Relaxed structures from a DFT study of an adlayer of Me-amd on Ni-terminated δ-Ni2Si(100) (axes b < a < c)

They can include metastable forms and reference structures, such as a clean host or a free molecule. Learned potentials proposed many of the starting structures, and made any amorphous part.

A slab (C8H18N4Ni72Si36), relaxed in rev-vdW-DF2 with the first 48 atoms held:
138
Lattice="13.1821 0 0 -5.6624 11.904 0 0 0 25" pbc="T T F"
Ni -0.02 1.707 6
Ni 10.021 3.691 6
Ni 6.881 5.675 6
Ni 3.74 7.659 6
Ni 0.599 9.643 6
Ni -2.542 11.627 6
Ni 4.464 1.849 6.646
Ni 1.323 3.833 6.646
Ni -1.818 5.817 6.646
Ni 8.223 7.801 6.646
Ni 5.083 9.785 6.646
Ni 1.942 11.769 6.646
Si 8.826 1.8 6.872
Si 5.686 3.784 6.872
Si 2.545 5.768 6.872
Si -0.596 7.752 6.872
Si -3.737 9.736 6.872
Si 6.305 11.72 6.872
Si 2.235 1.8 7.232
Si -0.905 3.784 7.232
Si 9.136 5.768 7.232
Si 5.995 7.752 7.232
Si 2.854 9.736 7.232
Si -0.286 11.72 7.232
Ni 11.055 1.849 7.459
Ni 7.914 3.833 7.459
Ni 4.773 5.817 7.459
Ni 1.632 7.801 7.459
Ni -1.508 9.785 7.459
Ni -4.649 11.769 7.459
Ni 6.571 1.707 8.104
Ni 3.43 3.691 8.104
Ni 0.289 5.675 8.104
Ni -2.851 7.659 8.104
Ni 7.19 9.643 8.104
Ni 4.049 11.627 8.104
Ni 3.47 0.277 8.508
Ni 0.33 2.261 8.508
Ni 10.371 4.245 8.508
Ni 7.23 6.229 8.508
Ni 4.09 8.213 8.508
Ni 0.949 10.197 8.508
Ni 12.169 0.135 9.154
Ni 9.028 2.119 9.154
Ni 5.887 4.103 9.154
Ni 2.747 6.087 9.154
Ni -0.394 8.071 9.154
Ni -3.535 10.055 9.154
Si -1.615 6.132 9.348
Si 8.422 8.115 9.341
Si 5.28 10.103 9.345
Si 7.791 0.183 9.368
Si 4.656 2.153 9.396
Si 1.531 4.139 9.379
Si 1.208 0.158 9.761
Si 11.247 2.128 9.782
Si 8.101 4.116 9.764
Si 4.948 6.107 9.764
Si 1.8 8.094 9.784
Si -1.328 10.085 9.764
Ni -0.713 4.075 9.925
Ni 9.321 6.053 9.924
Ni 6.173 8.04 9.924
Ni 3.035 10.034 9.923
Ni 5.551 0.099 9.994
Ni 2.418 2.079 9.998
Ni 10.027 0.244 10.529
Ni 6.879 2.208 10.548
Ni 3.749 4.183 10.55
Ni 0.624 6.183 10.533
Ni -2.533 8.16 10.504
Ni 7.505 10.146 10.502
Ni 10.087 3.741 11.016
Ni 6.921 5.739 11.01
Ni 3.754 7.737 11.015
Ni 0.025 1.781 11.054
Ni 0.644 9.717 11.057
Ni -2.489 11.71 11.108
Ni 1.34 3.758 11.63
Ni -1.827 5.785 11.582
Ni 8.201 7.767 11.572
Ni 5.053 9.757 11.578
Ni 1.876 11.755 11.616
Ni 4.439 1.798 11.656
Si 5.672 3.758 12.116
Ni 7.941 3.838 12.144
Ni 4.765 5.842 12.141
Si -3.787 9.662 12.15
Ni -1.52 9.74 12.097
Ni -4.687 11.742 12.093
Si 8.801 1.731 12.191
Ni 11.049 1.825 12.213
Si 2.493 5.709 12.204
Si -0.639 7.659 12.247
Ni 1.613 7.783 12.214
Si 6.236 11.639 12.222
Si -0.89 3.763 12.26
Si 9.143 5.767 12.265
Si 5.99 7.756 12.264
Si 2.826 9.741 12.259
Si 2.267 1.777 12.582
Si -0.303 11.729 12.574
Ni 6.61 1.795 12.901
Ni 3.499 3.757 12.904
Ni 0.276 5.634 12.888
Ni -2.876 7.635 12.864
Ni 7.173 9.613 12.861
Ni 4.02 11.597 12.882
H -4.816 11.867 14.229
H -1.762 9.956 14.289
N 2.157 1.584 14.429
N -0.352 11.498 14.421
N 6.551 1.514 14.766
N 3.416 3.495 14.768
C 1.364 0.516 15.031
H 4.492 5.263 15.021
C -1.014 10.335 15.007
H 7.42 3.38 15.092
H -0.312 9.507 15.21
C 5.998 0.425 15.253
C 2.773 2.464 15.267
C 7.295 2.43 15.626
C 4.04 4.483 15.645
H -3.679 11.686 15.575
H 0.584 0.908 15.705
H 8.305 2.043 15.852
H -1.552 10.591 15.933
H 4.841 4.042 16.263
H 3.302 4.965 16.309
H 6.772 2.636 16.575
C 6.132 0.046 16.706
C 2.668 2.24 16.752
H 0.666 10.874 16.805
H 2.795 1.18 17.005
H 1.671 2.54 17.115
H 6.952 0.588 17.184
H 5.207 0.262 17.266
H 3.415 2.822 17.3

A slab (C8H18N4Ni72Si36), relaxed in rev-vdW-DF2 with the first 48 atoms held:
138
Lattice="13.1821 0 0 -5.6624 11.904 0 0 0 25" pbc="T T F"
Ni -0.02 1.707 6
Ni 10.021 3.691 6
Ni 6.881 5.675 6
Ni 3.74 7.659 6
Ni 0.599 9.643 6
Ni -2.542 11.627 6
Ni 4.464 1.849 6.646
Ni 1.323 3.833 6.646
Ni -1.818 5.817 6.646
Ni 8.223 7.801 6.646
Ni 5.083 9.785 6.646
Ni 1.942 11.769 6.646
Si 8.826 1.8 6.872
Si 5.686 3.784 6.872
Si 2.545 5.768 6.872
Si -0.596 7.752 6.872
Si -3.737 9.736 6.872
Si 6.305 11.72 6.872
Si 2.235 1.8 7.232
Si -0.905 3.784 7.232
Si 9.136 5.768 7.232
Si 5.995 7.752 7.232
Si 2.854 9.736 7.232
Si -0.286 11.72 7.232
Ni 11.055 1.849 7.459
Ni 7.914 3.833 7.459
Ni 4.773 5.817 7.459
Ni 1.632 7.801 7.459
Ni -1.508 9.785 7.459
Ni -4.649 11.769 7.459
Ni 6.571 1.707 8.104
Ni 3.43 3.691 8.104
Ni 0.289 5.675 8.104
Ni -2.851 7.659 8.104
Ni 7.19 9.643 8.104
Ni 4.049 11.627 8.104
Ni 3.47 0.277 8.508
Ni 0.33 2.261 8.508
Ni 10.371 4.245 8.508
Ni 7.23 6.229 8.508
Ni 4.09 8.213 8.508
Ni 0.949 10.197 8.508
Ni 12.169 0.135 9.154
Ni 9.028 2.119 9.154
Ni 5.887 4.103 9.154
Ni 2.747 6.087 9.154
Ni -0.394 8.071 9.154
Ni -3.535 10.055 9.154
Si 7.801 0.176 9.273
Si -1.621 6.129 9.272
Si 4.659 2.174 9.357
Si 1.532 4.149 9.357
Si 8.419 8.126 9.357
Si 5.292 10.101 9.357
Si 1.19 0.145 9.788
Si 11.241 2.123 9.785
Si 8.081 4.12 9.785
Si 4.95 6.098 9.788
Si 1.819 8.075 9.785
Si -1.341 10.071 9.785
Ni 5.554 0.109 9.897
Ni 2.419 2.09 9.933
Ni -0.717 4.071 9.896
Ni 9.314 6.062 9.896
Ni 6.179 8.042 9.933
Ni 3.043 10.023 9.896
Ni 3.754 4.203 10.531
Ni 7.513 10.155 10.531
Ni 10.053 0.213 10.573
Ni 6.867 2.226 10.573
Ni 0.631 6.165 10.574
Ni -2.556 8.178 10.574
Ni 0.026 1.759 11.041
Ni 10.049 3.735 11.044
Ni 6.907 5.739 11.041
Ni 3.785 7.711 11.04
Ni 0.626 9.687 11.044
Ni -2.515 11.691 11.041
Ni -1.829 5.799 11.467
Ni 1.93 11.751 11.468
Ni 4.485 1.808 11.6
Ni 1.277 3.834 11.6
Ni 8.244 7.76 11.599
Ni 5.037 9.787 11.6
Si 8.808 1.77 12.038
Si -0.615 7.722 12.041
Ni 11.062 1.83 12.221
Si -0.932 3.795 12.214
Ni 7.894 3.832 12.22
Si 9.158 5.749 12.214
Ni 4.748 5.779 12.213
Ni 1.64 7.782 12.221
Si 2.828 9.747 12.215
Ni -1.529 9.784 12.221
Ni -4.673 11.731 12.213
Si -0.265 11.701 12.216
Si 2.229 1.789 12.259
Si 5.643 3.679 12.279
Si 2.467 5.683 12.283
Si 5.989 7.742 12.259
Si -3.779 9.63 12.282
Si 6.227 11.635 12.282
Ni 3.404 3.649 12.875
Ni 7.163 9.601 12.875
Ni 6.701 1.595 12.995
Ni 0.13 5.742 12.996
Ni -2.722 7.545 12.996
Ni 3.891 11.695 12.995
N 7.082 1.256 14.825
N -0.354 5.919 14.825
N -2.354 7.186 14.825
N 3.413 11.884 14.825
H 5.163 2.076 15.004
H 1.199 4.524 14.994
H 8.905 7.999 14.995
H 4.952 10.474 14.999
C 8.108 0.664 15.452
C -1.331 6.589 15.453
C 6.021 1.848 15.649
C 0.62 5.191 15.646
C -3.426 7.76 15.647
C 4.388 11.158 15.647
H 6.337 2.795 16.123
H 1.338 5.867 16.145
H -3.119 8.698 16.143
H 5.12 11.833 16.127
H 5.669 1.157 16.434
H 0.132 4.562 16.41
H 9.396 7.052 16.413
H 3.901 10.547 16.426
C 8.175 0.77 16.965
C -1.281 6.668 16.968
H 9.21 0.734 17.32
H 7.732 1.707 17.316
H -0.25 6.637 17.334
H -1.739 7.593 17.332
H -1.824 5.825 17.426
H 1.965 11.846 17.445

A slab (C12H27N6Ni72Si36), relaxed in rev-vdW-DF2 with the first 48 atoms held:
153
Lattice="13.1821 0 0 -5.6624 11.904 0 0 0 25" pbc="T T F"
Ni -0.02 1.707 6
Ni 10.021 3.691 6
Ni 6.881 5.675 6
Ni 3.74 7.659 6
Ni 0.599 9.643 6
Ni -2.542 11.627 6
Ni 4.464 1.849 6.646
Ni 1.323 3.833 6.646
Ni -1.818 5.817 6.646
Ni 8.223 7.801 6.646
Ni 5.083 9.785 6.646
Ni 1.942 11.769 6.646
Si 8.826 1.8 6.872
Si 5.686 3.784 6.872
Si 2.545 5.768 6.872
Si -0.596 7.752 6.872
Si -3.737 9.736 6.872
Si 6.305 11.72 6.872
Si 2.235 1.8 7.232
Si -0.905 3.784 7.232
Si 9.136 5.768 7.232
Si 5.995 7.752 7.232
Si 2.854 9.736 7.232
Si -0.286 11.72 7.232
Ni 11.055 1.849 7.459
Ni 7.914 3.833 7.459
Ni 4.773 5.817 7.459
Ni 1.632 7.801 7.459
Ni -1.508 9.785 7.459
Ni -4.649 11.769 7.459
Ni 6.571 1.707 8.104
Ni 3.43 3.691 8.104
Ni 0.289 5.675 8.104
Ni -2.851 7.659 8.104
Ni 7.19 9.643 8.104
Ni 4.049 11.627 8.104
Ni 3.47 0.277 8.508
Ni 0.33 2.261 8.508
Ni 10.371 4.245 8.508
Ni 7.23 6.229 8.508
Ni 4.09 8.213 8.508
Ni 0.949 10.197 8.508
Ni 12.169 0.135 9.154
Ni 9.028 2.119 9.154
Ni 5.887 4.103 9.154
Ni 2.747 6.087 9.154
Ni -0.394 8.071 9.154
Ni -3.535 10.055 9.154
Si -1.62 6.123 9.26
Si 8.414 8.121 9.338
Si 5.28 10.102 9.35
Si 7.793 0.183 9.36
Si 4.656 2.153 9.401
Si 1.537 4.133 9.379
Si 1.207 0.158 9.763
Si 11.251 2.124 9.785
Si 8.095 4.116 9.768
Si 4.947 6.106 9.765
Si 1.807 8.088 9.781
Si -1.334 10.093 9.758
Ni -0.709 4.068 9.892
Ni 9.315 6.057 9.885
Ni 6.174 8.039 9.928
Ni 3.035 10.034 9.925
Ni 5.557 0.1 9.992
Ni 2.419 2.083 10.004
Ni 10.036 0.247 10.531
Ni 3.748 4.183 10.549
Ni -2.563 8.152 10.539
Ni 7.503 10.143 10.501
Ni 6.879 2.217 10.555
Ni 0.635 6.148 10.568
Ni 10.078 3.73 11.025
Ni 6.916 5.745 11.014
Ni 3.763 7.743 11.011
Ni 0.039 1.778 11.063
Ni 0.649 9.724 11.053
Ni -2.494 11.73 11.09
Ni -1.825 5.783 11.455
Ni 1.306 3.793 11.641
Ni 8.24 7.753 11.581
Ni 5.056 9.756 11.584
Ni 1.898 11.771 11.605
Ni 4.447 1.796 11.662
Si -0.613 7.716 11.986
Si 5.667 3.761 12.128
Ni 4.751 5.848 12.146
Ni -1.528 9.778 12.085
Ni -4.677 11.724 12.099
Si 8.812 1.744 12.187
Ni 11.06 1.827 12.228
Si -0.909 3.786 12.214
Ni 7.936 3.846 12.165
Si 2.462 5.708 12.201
Si 9.168 5.755 12.201
Ni 1.634 7.795 12.211
Si -3.776 9.631 12.168
Si 6.244 11.638 12.226
Si 6.011 7.748 12.265
Si 2.83 9.756 12.265
Si 2.255 1.789 12.564
Si -0.269 11.727 12.567
Ni 6.62 1.797 12.911
Ni 3.483 3.762 12.895
Ni -2.729 7.547 12.949
Ni 7.181 9.607 12.851
Ni 4.03 11.605 12.886
Ni 0.131 5.755 12.98
H 0.717 0.088 14.272
H -1.624 9.862 14.279
N 2.209 1.547 14.413
N -0.245 11.432 14.41
N 6.661 1.443 14.771
N 3.502 3.431 14.751
N -0.374 5.954 14.811
N -2.396 7.187 14.795
H 8.837 7.941 14.932
C 1.439 0.463 15.017
H 1.238 4.63 14.977
C -0.836 10.219 14.966
H 7.601 3.27 15.12
H 4.458 5.255 15.068
H -0.105 9.396 15.064
C 6.158 0.32 15.235
C 2.932 2.352 15.238
H -3.593 11.51 15.315
C -1.377 6.59 15.431
C 7.493 2.298 15.616
C 4.247 4.334 15.624
C 0.611 5.248 15.633
C -3.513 7.689 15.602
H 8.508 1.878 15.74
H 0.855 0.81 15.886
H 5.214 3.899 15.931
H -1.313 10.404 15.943
H 1.287 5.94 16.172
H -3.255 8.608 16.164
H 9.298 6.936 16.321
H 0.137 4.574 16.371
H 3.674 4.602 16.529
H 7.052 2.465 16.614
H 1.025 10.684 16.637
C 0.753 11.749 16.643
C 3.057 1.988 16.695
H 3.07 0.899 16.83
C -1.358 6.632 16.949
H 7.231 0.402 17.111
H 3.977 2.403 17.123
H 2.207 2.381 17.278
H -0.332 6.657 17.332
H -1.883 7.513 17.334
H -0.143 11.853 17.276
H -1.849 5.741 17.375

A slab (C12H27N6Ni72Si36), relaxed in rev-vdW-DF2 with the first 48 atoms held:
153
Lattice="13.1821 0 0 -5.6624 11.904 0 0 0 25" pbc="T T F"
Ni -0.02 1.707 6
Ni 10.021 3.691 6
Ni 6.881 5.675 6
Ni 3.74 7.659 6
Ni 0.599 9.643 6
Ni -2.542 11.627 6
Ni 4.464 1.849 6.646
Ni 1.323 3.833 6.646
Ni -1.818 5.817 6.646
Ni 8.223 7.801 6.646
Ni 5.083 9.785 6.646
Ni 1.942 11.769 6.646
Si 8.826 1.8 6.872
Si 5.686 3.784 6.872
Si 2.545 5.768 6.872
Si -0.596 7.752 6.872
Si -3.737 9.736 6.872
Si 6.305 11.72 6.872
Si 2.235 1.8 7.232
Si -0.905 3.784 7.232
Si 9.136 5.768 7.232
Si 5.995 7.752 7.232
Si 2.854 9.736 7.232
Si -0.286 11.72 7.232
Ni 11.055 1.849 7.459
Ni 7.914 3.833 7.459
Ni 4.773 5.817 7.459
Ni 1.632 7.801 7.459
Ni -1.508 9.785 7.459
Ni -4.649 11.769 7.459
Ni 6.571 1.707 8.104
Ni 3.43 3.691 8.104
Ni 0.289 5.675 8.104
Ni -2.851 7.659 8.104
Ni 7.19 9.643 8.104
Ni 4.049 11.627 8.104
Ni 3.47 0.277 8.508
Ni 0.33 2.261 8.508
Ni 10.371 4.245 8.508
Ni 7.23 6.229 8.508
Ni 4.09 8.213 8.508
Ni 0.949 10.197 8.508
Ni 12.169 0.135 9.154
Ni 9.028 2.119 9.154
Ni 5.887 4.103 9.154
Ni 2.747 6.087 9.154
Ni -0.394 8.071 9.154
Ni -3.535 10.055 9.154
Si -1.617 6.13 9.345
Si 8.421 8.114 9.342
Si 7.793 0.17 9.393
Si 4.66 2.151 9.393
Si 1.53 4.136 9.375
Si 5.268 10.098 9.354
Si 1.217 0.158 9.752
Si 11.248 2.133 9.766
Si 8.097 4.12 9.759
Si 4.946 6.113 9.768
Si 1.808 8.105 9.755
Si -1.318 10.085 9.767
Ni -0.715 4.069 9.928
Ni 9.32 6.057 9.923
Ni 6.173 8.043 9.926
Ni 5.559 0.1 9.993
Ni 2.426 2.082 9.991
Ni 3.03 10.024 9.983
Ni 10.012 0.232 10.548
Ni 6.885 2.2 10.545
Ni 3.756 4.187 10.549
Ni 0.613 6.165 10.503
Ni -2.532 8.164 10.503
Ni 7.499 10.146 10.497
Ni 0.049 1.779 11.039
Ni 10.075 3.761 11.001
Ni 6.923 5.748 11.002
Ni 3.769 7.749 11.041
Ni 0.651 9.739 11.093
Ni -2.474 11.718 11.091
Ni 1.348 3.756 11.629
Ni -1.832 5.781 11.581
Ni 8.196 7.773 11.578
Ni 5.012 9.766 11.601
Ni 4.45 1.794 11.656
Ni 1.914 11.718 11.658
Si 8.811 1.757 12.127
Si 5.674 3.751 12.112
Ni 7.936 3.851 12.142
Si 2.512 5.705 12.145
Ni 1.603 7.774 12.085
Ni -1.533 9.754 12.101
Ni -4.658 11.74 12.084
Si 6.268 11.664 12.079
Ni 11.073 1.868 12.156
Ni 4.784 5.841 12.153
Si -0.654 7.673 12.179
Si -3.791 9.655 12.174
Si -0.872 3.779 12.271
Si 9.139 5.775 12.266
Si 5.978 7.778 12.271
Si 2.273 1.783 12.57
Si 2.838 9.745 12.563
Si -0.277 11.721 12.569
Ni 7.167 9.636 12.844
Ni 6.632 1.788 12.893
Ni 3.508 3.761 12.905
Ni 0.287 5.652 12.852
Ni -2.872 7.635 12.866
Ni 4.104 11.702 12.906
H 0.601 0.213 14.243
H 1.381 7.968 14.299
H -1.897 10.116 14.311
N 2.165 1.586 14.421
N 2.836 9.468 14.413
N -0.331 11.497 14.422
N 6.645 1.464 14.752
N 3.505 3.438 14.764
N 4.158 11.331 14.764
C 1.279 0.596 15.025
H 4.624 5.171 15.046
C 2.172 8.303 14.992
C -1.12 10.429 15.029
H 10.936 1.159 15.077
H 7.585 3.289 15.114
H 2.86 7.449 15.131
C 6.087 0.378 15.238
C 3.616 10.226 15.231
C 2.873 2.396 15.255
H -0.521 9.531 15.265
H -3.842 11.629 15.435
C 10.709 0.225 15.606
C 7.484 2.308 15.596
C 4.253 4.33 15.644
H 8.498 1.886 15.702
H 0.653 1.04 15.816
H 6.003 11.61 15.793
H -1.633 10.769 15.944
H 1.691 8.539 15.955
H 5.128 3.829 16.095
H 3.62 4.733 16.455
H 10.252 0.481 16.579
H 7.056 2.458 16.603
H 4.119 8.664 16.618
C 3.873 9.736 16.634
C 2.901 2.084 16.729
C 0.63 11.87 16.676
H 0.551 10.783 16.79
H 2.856 1.004 16.91
H 7.283 0.28 17.025
H 4.704 10.27 17.102
H 2.039 2.541 17.244
H 3.811 2.48 17.195
H 5.542 0.424 17.341
H 2.985 9.855 17.275

A slab (C12H27N6Ni72Si36), relaxed in rev-vdW-DF2 with the first 48 atoms held:
153
Lattice="13.1821 0 0 -5.6624 11.904 0 0 0 25" pbc="T T F"
Ni -0.02 1.707 6
Ni 10.021 3.691 6
Ni 6.881 5.675 6
Ni 3.74 7.659 6
Ni 0.599 9.643 6
Ni -2.542 11.627 6
Ni 4.464 1.849 6.646
Ni 1.323 3.833 6.646
Ni -1.818 5.817 6.646
Ni 8.223 7.801 6.646
Ni 5.083 9.785 6.646
Ni 1.942 11.769 6.646
Si 8.826 1.8 6.872
Si 5.686 3.784 6.872
Si 2.545 5.768 6.872
Si -0.596 7.752 6.872
Si -3.737 9.736 6.872
Si 6.305 11.72 6.872
Si 2.235 1.8 7.232
Si -0.905 3.784 7.232
Si 9.136 5.768 7.232
Si 5.995 7.752 7.232
Si 2.854 9.736 7.232
Si -0.286 11.72 7.232
Ni 11.055 1.849 7.459
Ni 7.914 3.833 7.459
Ni 4.773 5.817 7.459
Ni 1.632 7.801 7.459
Ni -1.508 9.785 7.459
Ni -4.649 11.769 7.459
Ni 6.571 1.707 8.104
Ni 3.43 3.691 8.104
Ni 0.289 5.675 8.104
Ni -2.851 7.659 8.104
Ni 7.19 9.643 8.104
Ni 4.049 11.627 8.104
Ni 3.47 0.277 8.508
Ni 0.33 2.261 8.508
Ni 10.371 4.245 8.508
Ni 7.23 6.229 8.508
Ni 4.09 8.213 8.508
Ni 0.949 10.197 8.508
Ni 12.169 0.135 9.154
Ni 9.028 2.119 9.154
Ni 5.887 4.103 9.154
Ni 2.747 6.087 9.154
Ni -0.394 8.071 9.154
Ni -3.535 10.055 9.154
Si -1.607 6.128 9.343
Si 8.417 8.108 9.255
Si 5.272 10.109 9.343
Si 7.791 0.184 9.38
Si 4.657 2.155 9.39
Si 1.53 4.139 9.377
Si 1.201 0.162 9.759
Si 11.246 2.125 9.784
Si 8.102 4.111 9.768
Si 4.943 6.106 9.768
Si 1.799 8.093 9.784
Si -1.322 10.082 9.759
Ni -0.715 4.075 9.926
Ni 9.326 6.048 9.884
Ni 6.167 8.044 9.885
Ni 3.036 10.033 9.927
Ni 5.55 0.103 9.994
Ni 2.419 2.082 9.994
Ni 10.023 0.242 10.53
Ni 0.623 6.18 10.53
Ni -2.523 8.123 10.542
Ni 7.468 10.139 10.542
Ni 6.886 2.211 10.554
Ni 3.75 4.192 10.553
Ni 0.027 1.794 11.046
Ni 10.093 3.731 11.023
Ni 6.914 5.728 11.018
Ni 3.744 7.741 11.024
Ni 0.657 9.722 11.045
Ni -2.481 11.724 11.101
Ni 8.203 7.768 11.446
Ni 4.444 1.825 11.649
Ni 1.339 3.768 11.627
Ni -1.859 5.806 11.587
Ni 5.089 9.742 11.586
Ni 1.872 11.755 11.631
Si -3.759 9.701 11.949
Si 5.676 3.769 12.128
Ni -1.497 9.752 12.086
Ni -4.683 11.766 12.086
Si 8.808 1.728 12.213
Ni 11.064 1.804 12.221
Ni 7.947 3.837 12.161
Si 2.488 5.723 12.21
Ni 4.763 5.849 12.161
Si 9.122 5.782 12.201
Si 6.015 7.746 12.202
Ni 1.586 7.792 12.221
Si 6.255 11.6 12.242
Si -0.902 3.772 12.26
Si -0.685 7.656 12.25
Si 2.842 9.734 12.26
Si 2.275 1.79 12.568
Si -0.324 11.757 12.569
Ni 6.609 1.801 12.908
Ni 3.497 3.769 12.907
Ni 0.26 5.642 12.874
Ni 4.032 11.586 12.873
Ni -3.018 7.726 12.955
Ni 7.322 9.523 12.954
H -1.886 10.042 14.242
H -4.342 11.584 14.25
N 2.125 1.608 14.416
N -0.449 11.558 14.415
N 6.475 1.556 14.775
N 3.323 3.553 14.774
N -3.511 7.873 14.799
N 7.67 9.146 14.799
C 1.373 0.498 14.99
H -1.962 6.471 14.95
H 5.749 9.964 14.952
C -1.172 10.428 14.99
H 7.38 3.407 15.083
H 4.61 5.162 15.075
H 0.333 0.778 15.238
C 5.87 0.496 15.26
C 2.609 2.562 15.259
H -0.501 9.593 15.261
C 8.671 8.51 15.426
C -2.585 7.081 15.617
C 6.565 9.655 15.618
C 7.165 2.496 15.655
C 3.881 4.578 15.651
H 1.863 0.086 15.887
H -1.763 10.723 15.874
H 8.13 2.09 16.008
H 3.104 5.278 16.008
H -1.901 7.709 16.219
H 6.849 10.541 16.218
H 10.069 6.391 16.299
H 6.161 8.887 16.302
H 6.553 2.776 16.529
H 4.402 4.145 16.522
C 5.904 0.161 16.73
C 2.276 2.462 16.726
H 1.211 2.23 16.861
C 8.668 8.506 16.945
H 0.424 10.992 16.874
H 4.945 0.398 17.219
H 6.694 0.715 17.246
H 2.847 1.654 17.214
H 2.494 3.396 17.251
H 8.111 7.638 17.337
H -3.497 8.45 17.348
H 8.194 9.407 17.347

A slab (C12H27N6Ni72Si36), relaxed in rev-vdW-DF2 with the first 48 atoms held:
153
Lattice="13.1821 0 0 -5.6624 11.904 0 0 0 25" pbc="T T F"
Ni -0.02 1.707 6
Ni 10.021 3.691 6
Ni 6.881 5.675 6
Ni 3.74 7.659 6
Ni 0.599 9.643 6
Ni -2.542 11.627 6
Ni 4.464 1.849 6.646
Ni 1.323 3.833 6.646
Ni -1.818 5.817 6.646
Ni 8.223 7.801 6.646
Ni 5.083 9.785 6.646
Ni 1.942 11.769 6.646
Si 8.826 1.8 6.872
Si 5.686 3.784 6.872
Si 2.545 5.768 6.872
Si -0.596 7.752 6.872
Si -3.737 9.736 6.872
Si 6.305 11.72 6.872
Si 2.235 1.8 7.232
Si -0.905 3.784 7.232
Si 9.136 5.768 7.232
Si 5.995 7.752 7.232
Si 2.854 9.736 7.232
Si -0.286 11.72 7.232
Ni 11.055 1.849 7.459
Ni 7.914 3.833 7.459
Ni 4.773 5.817 7.459
Ni 1.632 7.801 7.459
Ni -1.508 9.785 7.459
Ni -4.649 11.769 7.459
Ni 6.571 1.707 8.104
Ni 3.43 3.691 8.104
Ni 0.289 5.675 8.104
Ni -2.851 7.659 8.104
Ni 7.19 9.643 8.104
Ni 4.049 11.627 8.104
Ni 3.47 0.277 8.508
Ni 0.33 2.261 8.508
Ni 10.371 4.245 8.508
Ni 7.23 6.229 8.508
Ni 4.09 8.213 8.508
Ni 0.949 10.197 8.508
Ni 12.169 0.135 9.154
Ni 9.028 2.119 9.154
Ni 5.887 4.103 9.154
Ni 2.747 6.087 9.154
Ni -0.394 8.071 9.154
Ni -3.535 10.055 9.154
Si -1.62 6.123 9.26
Si 8.414 8.121 9.338
Si 5.28 10.102 9.35
Si 7.793 0.183 9.359
Si 4.656 2.153 9.401
Si 1.537 4.133 9.379
Si 1.207 0.158 9.763
Si 11.251 2.124 9.785
Si 8.095 4.116 9.767
Si 4.947 6.106 9.765
Si 1.807 8.089 9.781
Si -1.334 10.093 9.758
Ni -0.709 4.068 9.893
Ni 9.315 6.057 9.885
Ni 6.175 8.039 9.928
Ni 3.035 10.034 9.925
Ni 5.557 0.1 9.992
Ni 2.419 2.083 10.004
Ni 10.036 0.247 10.531
Ni 3.748 4.183 10.549
Ni -2.563 8.152 10.538
Ni 7.503 10.143 10.501
Ni 6.879 2.218 10.555
Ni 0.635 6.148 10.567
Ni 10.078 3.73 11.025
Ni 6.916 5.745 11.014
Ni 3.763 7.743 11.01
Ni 0.039 1.778 11.063
Ni 0.649 9.725 11.053
Ni -2.494 11.73 11.09
Ni -1.825 5.783 11.456
Ni 1.306 3.794 11.642
Ni 8.24 7.754 11.581
Ni 5.056 9.756 11.584
Ni 1.898 11.772 11.605
Ni 4.447 1.797 11.662
Si -0.612 7.717 11.985
Si 5.667 3.761 12.128
Ni 4.751 5.848 12.146
Ni -1.528 9.779 12.085
Ni -4.677 11.724 12.099
Si 8.813 1.745 12.186
Ni 11.061 1.828 12.228
Si -0.909 3.787 12.217
Ni 7.937 3.847 12.164
Si 2.463 5.709 12.2
Si 9.168 5.755 12.201
Ni 1.634 7.796 12.211
Si -3.776 9.631 12.169
Si 6.244 11.639 12.225
Si 6.011 7.749 12.265
Si 2.83 9.757 12.265
Si 2.255 1.789 12.564
Si -0.268 11.727 12.567
Ni 6.62 1.798 12.911
Ni 3.483 3.763 12.895
Ni -2.728 7.548 12.948
Ni 7.181 9.607 12.852
Ni 4.03 11.606 12.886
Ni 0.133 5.757 12.981
H 0.715 0.089 14.272
H -1.621 9.863 14.28
N 2.208 1.548 14.414
N -0.242 11.434 14.409
N 6.66 1.446 14.771
N 3.502 3.432 14.751
N -0.362 5.976 14.813
N -2.392 7.196 14.794
H 8.83 7.918 14.938
C 1.437 0.465 15.017
H 1.255 4.66 14.988
C -0.833 10.221 14.966
H 7.595 3.276 15.121
H 4.46 5.255 15.068
H -0.101 9.398 15.064
C 6.159 0.322 15.235
C 2.931 2.353 15.238
H -3.595 11.512 15.316
C -1.363 6.617 15.431
C 7.489 2.303 15.616
C 4.246 4.335 15.624
C 0.637 5.292 15.638
C -3.508 7.695 15.604
H 8.506 1.887 15.741
H 0.854 0.812 15.886
H 5.212 3.899 15.932
H -1.309 10.406 15.944
H 1.319 5.999 16.149
H -3.261 8.632 16.142
H 9.325 6.953 16.343
H 0.175 4.636 16.399
H 3.673 4.604 16.528
H 7.048 2.468 16.614
H 1.017 10.687 16.641
C 0.754 11.754 16.643
C 3.055 1.991 16.696
H 3.06 0.903 16.834
C -1.327 6.692 16.947
H 7.238 0.402 17.107
H 3.979 2.4 17.121
H 2.209 2.393 17.279
H -0.297 6.729 17.317
H -1.85 7.58 17.317
H -0.14 11.869 17.278
H -1.81 5.81 17.4
